Relaxed point defects in NaNdTi2O6 (Pmc21)

Each is one defect in a periodic cell, named by the atoms that it adds and removes. Nearby atoms may have rearranged, and its site needn't be the most stable one. Unless it was free, the lattice is the bulk crystal's, which may come from another functional.

One O vacancy (Na8Nd8O47Ti16, charge +2), loosely relaxed in r2SCAN:
79
Lattice="0 10.8239 0 0 0 -10.9036 -7.7443 5.412 -5.4518" pbc="T T T"
O -7.728 9.794 -15.846
O -7.742 15.252 -15.84
O -5.425 5.572 -14.601
O -5.458 10.992 -14.549
O -5.958 13.782 -14.18
O -5.99 8.36 -14.095
Ti -5.843 6.683 -13.264
Nd -3.841 4.067 -13.242
Nd -3.851 9.512 -13.234
O -7.73 11.878 -13.132
Ti -5.884 12.214 -13.131
O -7.723 6.467 -13.029
O -3.857 12.533 -12.997
O -3.988 7.18 -12.861
O -2.273 5.283 -11.825
O -5.51 5.402 -11.768
O -5.472 10.672 -11.826
O -2.28 10.699 -11.81
O -1.768 2.526 -11.519
O -1.741 7.926 -11.506
O -5.938 13.358 -11.475
O -7.714 9.73 -10.507
Nd -3.813 12.214 -10.533
Na -0.01 1.364 -10.441
Ti -1.804 4.036 -10.396
Nd -3.792 6.689 -10.447
O -3.99 9.04 -10.392
Ti -1.801 9.45 -10.411
Ti -5.903 14.87 -10.384
O -3.869 3.748 -10.302
Na -0.019 6.738 -10.266
Ti -5.855 9.656 -10.254
O -5.434 5.521 -9.069
O -2.219 5.524 -9.088
O -2.33 10.924 -9.084
O -5.439 10.98 -9.096
O -6.003 8.23 -8.916
O -1.818 2.845 -8.808
O -1.825 8.291 -8.809
O -5.971 13.734 -8.733
Nd -3.841 4.076 -7.805
Nd -3.836 9.473 -7.764
Ti -1.817 1.349 -7.663
Na -0.066 4.119 -7.694
O -7.742 6.411 -7.676
Ti -5.903 6.76 -7.697
Ti -1.814 6.789 -7.662
O -7.739 11.789 -7.743
O -3.869 7.105 -7.582
Na -0.038 9.436 -7.557
Ti -5.904 12.268 -7.594
O -3.915 12.532 -7.524
O -5.461 5.238 -6.381
O -2.276 5.275 -6.376
O -5.463 10.656 -6.379
O -2.293 10.673 -6.37
O -1.816 2.508 -6.052
O -5.951 7.918 -6.055
O -1.785 7.938 -6.064
O -6.042 13.28 -5.988
Nd -3.83 6.729 -5.145
Nd -3.865 12.127 -5.079
Ti -1.829 4.023 -4.954
Ti -5.892 14.834 -4.961
Na -0.026 6.807 -4.895
Ti -5.872 9.439 -4.943
Ti -1.839 9.445 -4.919
O -0.008 9.798 -4.924
Na -0.121 1.32 -4.786
O -3.893 3.681 -4.83
O -3.885 9.104 -4.81
O -2.265 10.973 -3.656
O -2.328 5.558 -3.638
O -1.775 2.908 -3.324
O -1.822 8.292 -3.318
Ti -1.836 1.373 -2.22
Ti -1.79 6.763 -2.208
Na -0.033 9.474 -2.179
Na 0 3.997 -2.079

One Nd vacancy (Na8Nd7O48Ti16, charge -3), loosely relaxed in r2SCAN:
79
Lattice="0 10.8239 0 0 0 -10.9036 -7.7443 5.412 -5.4518" pbc="T T T"
O -7.722 9.835 -15.847
Na -7.71 6.761 -15.748
O -5.526 5.527 -14.534
O -5.443 10.995 -14.535
O -5.988 8.359 -14.177
O -5.959 13.744 -14.183
Nd -3.873 4.112 -13.329
Nd -3.874 9.476 -13.285
Ti -5.869 6.753 -13.185
O -7.737 6.417 -13.136
Ti -5.93 12.206 -13.127
O -3.859 12.588 -12.952
O -3.864 7.114 -12.918
O -5.444 5.237 -11.839
O -2.298 5.236 -11.837
O -5.43 10.658 -11.828
O -2.31 10.656 -11.828
O -5.992 7.895 -11.462
O -1.744 7.898 -11.467
O -1.722 2.471 -11.434
O -6.014 13.294 -11.434
Nd -3.875 6.717 -10.512
Nd -3.874 12.144 -10.544
Ti -1.797 4.043 -10.388
Ti -5.917 9.41 -10.396
Ti -1.833 9.413 -10.397
O -7.739 9.83 -10.406
O -0.002 9.829 -10.405
Ti -5.944 14.862 -10.386
Na -0.004 6.766 -10.258
O -3.869 9.084 -10.251
O -3.872 3.673 -10.238
O -5.475 5.568 -9.137
O -2.265 5.562 -9.138
O -5.433 10.991 -9.09
O -2.305 10.988 -9.09
O -1.758 8.333 -8.756
O -1.748 2.93 -8.72
O -5.983 8.338 -8.75
O -5.993 13.759 -8.715
Nd -3.876 4.122 -7.822
Nd -3.875 9.47 -7.815
O -7.738 6.43 -7.708
O -0.001 6.429 -7.709
O -3.862 7.089 -7.687
Ti -1.832 1.387 -7.645
Na -0.013 4.085 -7.579
Ti -5.867 6.78 -7.611
Ti -1.91 6.79 -7.607
Na -7.743 9.46 -7.586
Na -0.014 9.454 -7.58
Ti -5.925 12.206 -7.643
Na -7.742 14.908 -7.578
O -3.864 12.585 -7.516
O -5.589 5.171 -6.488
O -2.154 5.171 -6.489
O -5.446 10.671 -6.391
O -2.297 10.671 -6.39
O -6.061 7.96 -6.094
O -1.673 7.966 -6.1
O -1.745 2.464 -5.979
O -5.993 13.288 -5.977
Nd -3.876 12.115 -5.088
Ti -1.878 4.099 -4.982
Ti -5.832 9.369 -4.952
Ti -1.913 9.375 -4.953
Ti -5.873 14.921 -4.977
O -3.867 3.677 -4.861
Na -0.047 6.76 -4.856
O -0.019 9.83 -4.947
Na -0.01 1.349 -4.811
O -3.87 9.221 -4.824
O -2.202 5.52 -3.629
O -2.285 10.994 -3.634
O -1.778 2.917 -3.283
O -1.754 8.357 -3.278
Ti -1.89 6.76 -2.285
Ti -1.837 1.394 -2.223
O -0.004 6.42 -2.232

One Nd vacancy (Na8Nd7O48Ti16, charge -2, atomic moments summing to 0.9 μB), loosely relaxed in r2SCAN:
79
Lattice="0 10.8239 0 0 0 -10.9036 -7.7443 5.412 -5.4518" pbc="T T T"
O -7.73 9.825 -15.852
Na -7.707 6.757 -15.74
O -5.533 5.52 -14.528
O -5.447 10.977 -14.539
O -5.98 8.354 -14.186
O -5.94 13.731 -14.196
Nd -3.872 4.127 -13.333
Nd -3.875 9.452 -13.251
Ti -5.874 6.751 -13.183
O -7.74 6.425 -13.129
O -7.738 11.863 -13.144
Ti -5.907 12.217 -13.119
O -3.862 12.577 -12.958
O -3.861 7.101 -12.929
O -5.444 5.238 -11.835
O -2.298 5.238 -11.833
O -5.427 10.665 -11.826
O -2.308 10.664 -11.827
O -5.975 7.907 -11.475
O -1.752 7.91 -11.478
O -1.722 2.473 -11.444
O -6.001 13.297 -11.44
Nd -3.872 6.726 -10.533
Nd -3.871 12.128 -10.525
Ti -1.823 4.031 -10.393
Ti -5.912 9.421 -10.395
Ti -1.836 9.418 -10.396
O -7.732 9.82 -10.393
O -0.008 9.821 -10.384
Ti -5.922 14.858 -10.386
Na -7.742 6.776 -10.288
Na -0.017 6.773 -10.278
O -3.867 9.097 -10.257
O -3.867 3.668 -10.237
O -5.46 5.564 -9.137
O -2.263 5.568 -9.135
O -5.435 10.981 -9.078
O -2.301 10.98 -9.077
O -5.954 8.319 -8.759
O -1.788 8.319 -8.761
O -1.757 2.928 -8.728
O -5.988 13.756 -8.725
Nd -3.878 4.119 -7.805
Nd -3.876 9.471 -7.802
O -7.742 6.433 -7.723
O -3.861 7.065 -7.654
Ti -1.836 1.388 -7.643
Na -0.014 4.082 -7.579
Ti -5.883 6.758 -7.618
Ti -1.896 6.77 -7.609
Na -0.008 9.458 -7.604
Ti -5.922 12.208 -7.64
O -3.864 12.584 -7.514
O -5.61 5.172 -6.491
O -2.132 5.171 -6.492
O -5.441 10.677 -6.372
O -2.304 10.677 -6.37
O -6.03 7.97 -6.103
O -1.719 7.973 -6.101
O -1.748 2.471 -5.983
O -5.993 13.296 -5.981
Nd -3.879 12.16 -5.092
Ti -1.875 4.098 -4.979
O -0.013 9.825 -4.954
Ti -5.878 14.924 -4.974
O -3.868 3.702 -4.877
Ti -5.872 9.389 -4.944
Ti -1.876 9.407 -4.936
Na -0.051 6.759 -4.843
O -3.872 9.217 -4.82
O -2.191 5.515 -3.625
O -2.305 10.978 -3.639
O -1.795 2.901 -3.295
O -1.759 8.356 -3.286
Ti -1.888 6.758 -2.284
Ti -1.847 1.39 -2.223
Na -0.011 4.053 -2.16
O -0.001 6.427 -2.227
Na -0.001 9.481 -2.116

One Nd vacancy (Na8Nd7O48Ti16, charge -4, atomic moments summing to 0.9 μB), loosely relaxed in r2SCAN:
79
Lattice="0 10.8239 0 0 0 -10.9036 -7.7443 5.412 -5.4518" pbc="T T T"
O -7.723 9.841 -15.847
Na -7.711 6.754 -15.741
O -5.518 5.532 -14.542
O -5.439 11.004 -14.543
O -5.992 8.368 -14.171
O -5.97 13.755 -14.173
Nd -3.871 4.115 -13.338
Nd -3.871 9.478 -13.287
O -7.737 6.415 -13.156
Ti -5.864 6.752 -13.18
O -7.739 11.839 -13.176
Ti -5.928 12.207 -13.122
O -3.862 12.598 -12.952
O -3.867 7.125 -12.918
O -5.443 5.233 -11.846
O -2.3 5.233 -11.845
O -5.429 10.658 -11.841
O -2.311 10.66 -11.84
O -5.997 7.885 -11.458
O -1.742 7.892 -11.467
O -1.719 2.468 -11.433
O -6.019 13.286 -11.426
Nd -3.873 12.141 -10.552
Nd -3.871 6.715 -10.522
Ti -1.797 4.038 -10.376
Ti -5.917 9.405 -10.386
Ti -1.829 9.408 -10.386
O -7.733 9.831 -10.407
O -0.005 9.831 -10.406
Ti -5.944 14.858 -10.375
O -3.871 9.081 -10.256
O -3.873 3.665 -10.234
Na -0.011 6.767 -10.249
O -5.467 5.573 -9.147
O -2.275 5.568 -9.149
O -5.423 10.997 -9.098
O -2.313 10.993 -9.103
O -1.757 8.345 -8.755
O -1.742 2.941 -8.718
O -5.988 8.35 -8.747
O -6.001 13.77 -8.709
Nd -3.87 4.127 -7.818
Nd -3.871 9.469 -7.817
O -7.743 6.429 -7.723
O -3.869 7.094 -7.678
Ti -1.829 1.379 -7.642
Na -0.015 4.086 -7.568
Ti -5.855 6.777 -7.599
Ti -1.908 6.78 -7.596
Na -7.74 9.453 -7.576
Na -0.019 9.451 -7.568
Ti -5.924 12.202 -7.64
O -3.866 12.596 -7.516
O -5.604 5.164 -6.497
O -2.139 5.168 -6.495
O -5.448 10.673 -6.406
O -2.294 10.676 -6.405
O -6.072 7.954 -6.087
O -1.667 7.96 -6.096
O -1.74 2.455 -5.979
O -6 13.276 -5.972
Nd -3.873 12.111 -5.097
Ti -1.874 4.088 -4.969
Ti -5.872 14.913 -4.968
O -3.871 3.669 -4.87
Ti -5.835 9.368 -4.942
Ti -1.91 9.372 -4.944
O -0.014 9.836 -4.949
Na -0.008 1.348 -4.8
Na -0.054 6.751 -4.845
O -3.871 9.231 -4.828
O -2.212 5.53 -3.641
O -2.292 11.001 -3.645
O -1.774 2.927 -3.279
O -1.756 8.364 -3.275
Ti -1.889 6.754 -2.278
Ti -1.829 1.387 -2.219
O -0.001 6.413 -2.25
Na 0 9.498 -2.118

One Ti vacancy (Na8Nd8O48Ti15, charge -4), loosely relaxed in r2SCAN:
79
Lattice="0 10.8239 0 0 0 -10.9036 -7.7443 5.412 -5.4518" pbc="T T T"
Na -7.329 6.78 -15.216
O -5.44 11.067 -14.587
O -6.021 8.539 -14.274
O -6.023 13.758 -14.174
Nd -3.958 4.212 -13.328
Nd -3.998 9.385 -13.278
O -3.725 7.104 -13.053
Ti -5.929 12.201 -13.13
O -3.882 12.636 -12.963
Na -7.615 14.974 -13.001
Na -7.647 9.219 -12.875
O -2.329 5.21 -11.859
O -2.347 10.632 -11.862
O -5.438 5.095 -11.759
O -5.416 10.684 -11.849
O -1.736 2.453 -11.443
O -1.722 7.881 -11.431
O -5.909 8.015 -11.389
O -6.051 13.238 -11.405
Na -7.551 6.634 -10.8
Nd -3.989 6.708 -10.71
Nd -3.877 12.125 -10.564
O -0.034 4.48 -10.536
O -0.026 9.882 -10.45
Ti -1.834 3.988 -10.402
Ti -5.916 9.452 -10.375
Ti -1.864 9.459 -10.403
Ti -5.915 14.815 -10.397
Na -0.009 6.778 -10.259
O -3.866 3.623 -10.194
O -3.837 9.073 -10.223
O -5.456 5.619 -9.129
O -2.33 5.633 -9.149
O -5.407 11.023 -9.105
O -2.348 10.98 -9.124
O -1.718 2.989 -8.728
O -5.999 8.407 -8.668
O -1.694 8.376 -8.696
O -6.009 13.788 -8.677
Nd -3.874 4.098 -7.834
Nd -3.879 9.51 -7.82
Ti -1.802 1.36 -7.677
O -0.009 6.351 -7.711
Ti -5.964 6.803 -7.691
Ti -1.856 6.792 -7.709
O -7.731 11.775 -7.71
O -0.136 0.94 -7.64
Ti -5.915 12.211 -7.626
O -3.861 7.159 -7.514
O -3.889 12.604 -7.525
O -5.488 5.223 -6.473
O -2.306 5.26 -6.4
O -5.397 10.686 -6.414
O -2.34 10.668 -6.356
O -1.709 2.498 -5.997
O -6.008 7.862 -6.009
O -1.747 7.893 -5.99
O -6.019 13.258 -5.984
Nd -3.913 6.724 -5.104
Nd -3.889 12.152 -5.125
Ti -1.841 4.026 -4.957
O -0.009 4.464 -4.975
O -0.027 9.822 -4.953
Ti -5.934 14.912 -4.955
O -3.851 3.659 -4.888
Ti -5.957 9.42 -4.913
Ti -1.853 9.431 -4.94
Na -0.045 6.767 -4.776
O -3.863 9.075 -4.813
O -5.41 5.467 -3.832
O -2.265 5.591 -3.707
O -2.36 10.986 -3.634
O -1.798 2.961 -3.269
O -1.705 8.367 -3.269
O -0.034 1.004 -2.296
Ti -1.889 1.389 -2.245
Ti -1.857 6.808 -2.22
Na -0.051 4.053 -2.074
Na -0.01 9.502 -2.095

One Ti vacancy (Na8Nd8O48Ti15, charge -3, atomic moments summing to 0.9 μB), loosely relaxed in r2SCAN:
79
Lattice="0 10.8239 0 0 0 -10.9036 -7.7443 5.412 -5.4518" pbc="T T T"
Na -7.433 6.801 -15.337
O -5.453 11.048 -14.577
O -5.982 8.486 -14.31
O -6.05 13.744 -14.181
Nd -3.915 4.166 -13.263
Nd -4 9.382 -13.28
Ti -5.933 12.191 -13.119
O -3.716 7.098 -13.039
O -3.887 12.617 -12.971
Na -7.64 14.994 -12.994
Na -7.628 9.204 -12.926
O -2.34 10.636 -11.852
O -5.44 5.107 -11.764
O -2.302 5.222 -11.846
O -5.411 10.686 -11.839
O -1.73 2.451 -11.445
O -1.697 7.893 -11.44
O -5.888 8.019 -11.418
O -6.044 13.247 -11.417
Na -7.562 6.66 -10.767
Nd -3.967 6.703 -10.694
Nd -3.865 12.135 -10.562
O -0.027 4.46 -10.51
Ti -1.829 3.991 -10.394
Ti -5.892 9.441 -10.384
Ti -1.886 9.454 -10.398
O -7.742 9.866 -10.425
O -0.027 9.905 -10.421
Ti -5.914 14.822 -10.4
O -3.865 3.646 -10.227
Na -0.038 6.747 -10.231
O -3.827 9.072 -10.212
O -5.456 5.606 -9.127
O -2.316 5.629 -9.147
O -5.389 11.015 -9.101
O -2.344 10.985 -9.113
O -1.746 2.989 -8.732
O -5.998 8.389 -8.695
O -1.69 8.366 -8.7
O -6 13.774 -8.678
Nd -3.874 4.12 -7.846
Nd -3.869 9.496 -7.793
Ti -1.82 1.371 -7.672
O -0.01 6.332 -7.69
Ti -5.957 6.801 -7.691
Ti -1.844 6.787 -7.703
O -7.717 11.771 -7.724
Ti -5.901 12.173 -7.679
O -0.136 0.998 -7.641
O -3.868 7.135 -7.517
O -3.907 12.631 -7.488
O -5.516 5.214 -6.442
O -2.311 5.272 -6.384
O -5.391 10.698 -6.407
O -2.328 10.689 -6.355
O -1.793 2.527 -5.982
O -6.001 7.869 -6.039
O -1.754 7.91 -6.008
O -6.059 13.258 -5.966
Nd -3.881 6.755 -5.104
Nd -3.894 12.143 -5.105
Ti -6.003 14.81 -4.996
Ti -1.805 4.073 -4.934
Ti -5.948 9.417 -4.913
Ti -1.85 9.443 -4.936
O -0.024 9.824 -4.947
O -3.925 3.754 -4.823
Na -0.052 6.785 -4.801
O -3.857 9.096 -4.836
O -5.321 5.436 -3.794
O -2.25 5.581 -3.699
O -2.354 10.981 -3.638
O -1.811 2.952 -3.276
O -1.71 8.362 -3.282
O -0.033 1.009 -2.305
Ti -1.877 1.379 -2.245
Ti -1.847 6.815 -2.214
Na -0.044 4.045 -2.082
Na -0.015 9.505 -2.142

One interstitial O atom (Na8Nd8O49Ti16, charge -2), loosely relaxed in r2SCAN:
81
Lattice="0 10.8239 0 0 0 -10.9036 -7.7443 5.412 -5.4518" pbc="T T T"
O -7.741 9.78 -15.881
Na -7.674 12.132 -15.803
O -5.422 11.027 -14.576
O -5.343 5.314 -14.442
O -5.984 13.649 -14.224
O -6.025 8.896 -13.686
Ti -5.931 6.973 -13.364
Nd -3.878 4.044 -13.198
Nd -3.814 9.55 -13.204
O -3.921 7.167 -13.11
Ti -5.936 12.133 -13.124
Na -7.664 14.917 -13.056
O -3.83 12.506 -12.984
O -5.469 5.247 -11.815
O -2.335 5.29 -11.833
O -5.386 10.729 -11.767
O -2.24 10.699 -11.762
O -1.812 2.538 -11.49
O -5.957 7.88 -11.497
O -1.807 7.898 -11.467
O -5.966 13.321 -11.504
Nd -3.97 6.705 -10.575
Na -0.28 1.179 -10.488
Nd -3.9 12.146 -10.483
Ti -1.823 4.046 -10.372
Na -7.674 6.723 -10.415
Ti -5.943 9.394 -10.438
O -0.003 9.756 -10.353
Ti -5.911 14.856 -10.424
O -3.882 3.694 -10.27
O -3.849 9.085 -10.25
Ti -1.886 9.397 -10.346
Na -7.723 12.183 -10.29
O -5.479 5.521 -9.105
O -2.272 5.574 -9.135
O -5.46 10.926 -9.063
O -2.283 10.984 -9.096
O -6.003 8.209 -8.942
O -5.982 13.703 -8.784
O -1.802 2.925 -8.743
O -1.747 8.354 -8.681
Nd -3.935 4.089 -7.824
O -0.005 1.023 -7.684
Ti -1.843 1.352 -7.673
O -0.013 6.379 -7.662
Ti -5.927 6.793 -7.662
Ti -1.881 6.783 -7.673
Nd -4.004 9.444 -7.744
O -3.834 7.045 -7.609
Ti -5.898 12.151 -7.628
O -3.855 12.565 -7.561
Na -7.65 9.434 -7.496
Na -7.694 14.838 -7.53
Na -0.244 4.093 -7.446
O -5.796 8.235 -6.463
O -2.282 5.192 -6.411
O -2.351 10.627 -6.374
O -5.472 5.3 -6.35
O -5.444 10.779 -6.346
O -5.959 13.376 -6.064
O -1.729 2.448 -5.992
O -1.813 7.858 -5.981
Nd -3.916 6.671 -5.06
Nd -3.903 12.117 -5.098
O -0.007 4.43 -5.012
O -0.034 9.8 -5.005
Ti -1.865 3.998 -4.942
Ti -1.848 9.413 -4.936
Ti -5.918 14.851 -4.874
O -3.822 3.647 -4.825
O -3.911 9.062 -4.717
Ti -5.92 9.24 -4.715
O -6.097 7.337 -4.364
O -2.277 5.565 -3.657
O -2.262 10.986 -3.65
O -1.714 2.935 -3.265
O -1.718 8.343 -3.267
Ti -1.86 1.39 -2.227
O -0.018 6.39 -2.21
Ti -1.841 6.768 -2.233
O 0 0.995 -2.129

One interstitial O atom (Na8Nd8O49Ti16, charge -1, atomic moments summing to 0.9 μB), loosely relaxed in r2SCAN:
81
Lattice="0 10.8239 0 0 0 -10.9036 -7.7443 5.412 -5.4518" pbc="T T T"
O -7.741 9.803 -15.897
Na -7.697 12.161 -15.797
O -7.744 15.18 -15.812
O -6.109 7.475 -15.146
O -5.426 11.009 -14.589
O -5.359 5.343 -14.443
O -5.974 13.649 -14.233
O -6.077 8.804 -13.749
Nd -3.866 4.043 -13.205
Ti -5.925 6.863 -13.239
Nd -3.801 9.539 -13.215
O -3.912 7.166 -13.099
Ti -5.936 12.137 -13.124
Na -7.695 14.884 -13.058
O -3.835 12.499 -12.994
O -5.468 5.263 -11.823
O -2.335 5.286 -11.826
O -5.403 10.689 -11.808
O -2.244 10.692 -11.779
O -1.808 2.534 -11.492
O -5.949 7.862 -11.493
O -1.802 7.902 -11.471
O -5.961 13.318 -11.511
Nd -3.942 6.703 -10.554
Nd -3.898 12.138 -10.5
Na -0.263 1.209 -10.443
Ti -1.833 4.043 -10.378
Na -7.694 6.727 -10.391
Ti -5.941 9.4 -10.428
Ti -1.878 9.405 -10.354
Ti -5.906 14.848 -10.417
O -3.887 3.691 -10.274
O -3.849 9.09 -10.259
Na -7.735 12.181 -10.3
O -5.474 5.512 -9.092
O -2.274 5.558 -9.122
O -5.465 10.921 -9.072
O -2.282 10.981 -9.099
O -5.986 8.205 -8.938
O -1.794 2.911 -8.752
O -5.989 13.694 -8.789
O -1.758 8.344 -8.698
Nd -3.925 4.081 -7.813
Nd -3.982 9.446 -7.755
O -0.004 0.995 -7.665
Ti -1.856 1.35 -7.674
O -0.008 6.384 -7.666
Ti -5.923 6.786 -7.662
Ti -1.878 6.78 -7.672
O -7.738 6.409 -7.588
O -3.835 7.05 -7.604
Ti -5.904 12.165 -7.643
O -3.861 12.551 -7.556
Na -7.666 9.422 -7.531
Na -7.713 14.842 -7.54
Na -0.26 4.093 -7.449
O -2.285 5.206 -6.399
O -5.805 8.225 -6.435
O -2.346 10.63 -6.376
O -5.467 5.33 -6.323
O -5.44 10.765 -6.333
O -5.956 13.384 -6.074
O -1.736 2.459 -6.006
O -1.814 7.864 -5.988
Nd -3.882 12.131 -5.094
O -0.002 4.418 -5.008
Nd -3.897 6.688 -5.039
O -0.02 9.798 -5.007
Ti -1.864 4 -4.94
Ti -1.838 9.421 -4.941
Ti -5.919 14.853 -4.882
O -3.829 3.659 -4.823
Ti -5.906 9.366 -4.824
O -3.903 9.071 -4.72
O -2.274 5.563 -3.657
O -2.254 10.978 -3.65
O -1.725 2.925 -3.275
O -1.726 8.331 -3.277
Ti -1.852 1.386 -2.225
O -0.012 6.386 -2.202
Ti -1.84 6.763 -2.225

One interstitial Na atom (Na9Nd8O48Ti16, charge +1), loosely relaxed in r2SCAN:
81
Lattice="0 10.8239 0 0 0 -10.9036 -7.7443 5.412 -5.4518" pbc="T T T"
O -7.727 9.821 -15.768
Na -7.727 12.177 -15.744
O -7.728 15.054 -15.715
Na -7.73 7.591 -15.068
O -5.477 5.573 -14.525
O -5.407 10.988 -14.535
O -5.896 13.72 -14.163
O -5.916 8.367 -14.11
Nd -3.876 4.095 -13.263
Nd -3.844 9.495 -13.251
Na -7.733 14.918 -13.161
O -7.726 6.466 -13.078
Ti -5.867 6.788 -13.07
O -7.729 11.834 -13.123
Ti -5.892 12.182 -13.097
O -3.846 7.113 -12.962
Na -7.729 9.519 -12.918
O -3.808 12.534 -12.936
O -2.262 5.233 -11.826
O -5.432 5.256 -11.803
O -5.423 10.671 -11.819
O -2.157 10.654 -11.819
O -1.751 7.862 -11.453
O -5.946 13.304 -11.453
O -1.638 2.454 -11.398
O -5.944 7.902 -11.405
Nd -3.843 6.744 -10.535
Nd -3.807 12.134 -10.522
Ti -1.854 4.067 -10.398
Ti -1.84 9.388 -10.384
Ti -5.89 9.461 -10.382
O -7.729 9.842 -10.415
Ti -5.888 14.831 -10.405
O -7.727 15.204 -10.371
O -3.835 3.677 -10.268
Na -7.731 6.736 -10.345
O -3.837 9.131 -10.278
Na -7.731 12.19 -10.305
O -5.412 5.572 -9.102
O -2.298 5.571 -9.083
O -5.407 10.995 -9.1
O -2.23 10.984 -9.076
O -1.797 2.953 -8.663
O -1.817 8.302 -8.717
O -5.924 8.39 -8.706
O -5.94 13.749 -8.729
O -7.727 6.456 -7.868
Nd -3.875 4.082 -7.796
Nd -3.837 9.508 -7.815
Na -7.732 14.894 -7.801
Ti -5.864 6.814 -7.728
O -7.728 11.815 -7.71
Ti -5.903 12.193 -7.682
Ti -1.856 1.382 -7.616
Ti -1.828 6.773 -7.643
O -3.896 7.124 -7.485
Na -7.735 9.446 -7.533
O -3.85 12.522 -7.506
O -5.557 5.239 -6.366
O -2.292 5.258 -6.367
O -5.45 10.647 -6.377
O -2.279 10.668 -6.351
O -1.763 2.491 -5.957
O -1.762 7.894 -6.002
O -5.951 13.269 -6
O -6.073 7.864 -5.94
Na -7.723 6.133 -5.749
Nd -3.913 6.721 -5.071
Nd -3.869 12.155 -5.075
Ti -1.826 9.425 -4.951
Ti -1.822 4.053 -4.927
Ti -5.857 9.476 -4.945
Ti -5.871 14.789 -4.935
O -3.876 3.716 -4.824
O -3.873 9.088 -4.818
O -2.297 5.58 -3.649
O -2.292 10.983 -3.65
O -1.789 2.973 -3.26
O -1.771 8.332 -3.28
Ti -1.855 1.406 -2.271
Ti -1.826 6.788 -2.222

One interstitial Nd atom (Na8Nd9O48Ti16, charge +3), loosely relaxed in r2SCAN:
81
Lattice="0 10.8239 0 0 0 -10.9036 -7.7443 5.412 -5.4518" pbc="T T T"
Na -7.733 6.76 -15.885
O -7.732 15.246 -15.897
Na -7.735 12.21 -15.834
O -7.726 9.832 -15.737
O -5.406 5.597 -14.632
O -5.411 11.039 -14.614
O -5.945 13.792 -14.263
O -5.889 8.448 -14.193
O -7.726 6.612 -13.406
Nd -3.871 4.113 -13.288
Nd -3.824 9.537 -13.317
Na -7.733 14.921 -13.298
Ti -5.814 6.773 -13.243
O -7.725 11.804 -13.226
Ti -5.871 12.259 -13.205
O -3.891 7.143 -12.995
Nd -7.735 9.393 -12.962
O -3.86 12.559 -13.028
O -5.574 5.31 -11.892
O -2.246 5.295 -11.889
O -5.504 10.662 -11.923
O -2.284 10.723 -11.863
O -1.757 2.539 -11.484
O -1.763 7.944 -11.544
O -6.134 7.965 -11.513
O -5.948 13.329 -11.539
Na -7.722 6.167 -11.284
Nd -3.9 6.751 -10.572
Nd -3.881 12.205 -10.6
Ti -1.85 4.084 -10.458
Ti -1.822 9.462 -10.476
O -7.729 9.88 -10.452
O -3.871 3.778 -10.367
Ti -5.827 9.526 -10.398
Ti -5.884 14.819 -10.432
O -3.883 9.122 -10.347
Na -7.727 12.236 -10.346
O -7.727 15.096 -10.333
Na -7.732 7.634 -9.681
O -2.289 5.623 -9.166
O -2.304 11.004 -9.174
O -5.48 5.604 -9.14
O -5.4 11.016 -9.149
O -1.829 3.023 -8.75
O -1.764 8.376 -8.811
O -5.884 13.741 -8.806
O -5.914 8.4 -8.734
Nd -3.89 4.127 -7.862
Ti -1.909 1.363 -7.779
Ti -1.851 6.852 -7.754
Nd -3.849 9.521 -7.839
O -7.728 11.868 -7.754
Na -7.73 14.941 -7.768
O -7.728 6.503 -7.69
Ti -5.877 6.8 -7.68
Ti -5.904 12.217 -7.698
O -3.838 7.144 -7.58
Na -7.735 9.542 -7.504
O -3.814 12.554 -7.541
O -2.209 5.248 -6.473
O -5.431 5.31 -6.416
O -5.461 10.709 -6.433
O -2.143 10.717 -6.438
O -1.569 2.555 -6.067
O -1.756 7.917 -6.086
O -5.948 13.359 -6.093
O -5.947 7.95 -6.029
Nd -3.837 6.787 -5.156
Nd -3.815 12.164 -5.12
Ti -1.831 9.415 -4.978
Ti -5.866 9.49 -5.003
Ti -5.904 14.871 -5.026
O -3.83 3.713 -4.896
Ti -1.896 4.118 -4.946
O -3.836 9.178 -4.909
O -2.305 5.605 -3.702
O -2.23 11.016 -3.686
O -1.819 8.33 -3.353
O -1.801 2.987 -3.288
Ti -1.853 1.396 -2.228
Ti -1.821 6.814 -2.248
